Relaxed structures from a DFT study of gaseous V(NMe2)2; name: bis(dimethylamido)vanadium

They can include metastable forms and fragments. An ion may have rearranged or come apart. Learned potentials proposed many of the starting structures.

The neutral form of V(NMe2)2 (4 C, 12 H, 2 N and 1 V atoms, quartet), relaxed in ωB97X-D3(BJ):
19
pbc="F F F"
V -0.228 -0.456 0.353
C -2.568 -0.78 -0.789
N -1.611 0.303 -0.665
C -1.976 1.491 -1.388
H -2.704 -1.127 -1.833
H -3.566 -0.522 -0.38
H -2.22 -1.671 -0.213
H -2.078 1.303 -2.477
H -1.206 2.266 -1.251
H -2.942 1.908 -1.037
C 1.754 -0.728 2.035
N 1.62 -0.315 0.65
C 2.85 0.129 0.051
H 0.765 -1.058 2.436
H 2.438 -1.59 2.163
H 2.098 0.087 2.704
H 3.619 -0.67 0.045
H 3.285 0.997 0.587
H 2.671 0.432 -0.992

The cation of V(NMe2)2 (4 C, 12 H, 2 N and 1 V atoms, charge +1, triplet), relaxed in ωB97X-D3(BJ):
19
pbc="F F F"
V -0.463 -0.102 0.975
C -2.688 -0.523 -0.16
N -1.423 0.113 -0.515
C -1.322 0.627 -1.866
H -2.91 -1.394 -0.799
H -3.531 0.187 -0.196
H -2.647 -0.907 0.891
H -1.454 -0.186 -2.6
H -0.336 1.085 -2.017
H -2.097 1.39 -2.046
C 1.811 -0.609 1.967
N 1.303 0.065 0.776
C 2.299 0.565 -0.15
H 0.961 -0.973 2.598
H 2.411 -1.499 1.717
H 2.402 0.069 2.605
H 2.927 -0.261 -0.526
H 2.952 1.301 0.348
H 1.804 1.051 -1.001

The anion of V(NMe2)2 (4 C, 12 H, 2 N and 1 V atoms, charge -1, quintet), relaxed in ωB97X-D3(BJ):
19
pbc="F F F"
V -0.396 -0.764 0.62
C -2.125 -0.36 -1.851
N -1.818 0.05 -0.508
C -2.551 1.236 -0.157
H -1.87 0.415 -2.617
H -3.21 -0.588 -1.998
H -1.565 -1.274 -2.115
H -2.322 2.107 -0.822
H -2.314 1.546 0.876
H -3.658 1.094 -0.21
C 2.144 0.402 1.815
N 1.559 -0.55 0.911
C 2.575 -1.196 0.125
H 1.362 0.893 2.422
H 2.867 -0.064 2.53
H 2.712 1.213 1.293
H 3.319 -1.75 0.748
H 3.17 -0.482 -0.498
H 2.122 -1.93 -0.565
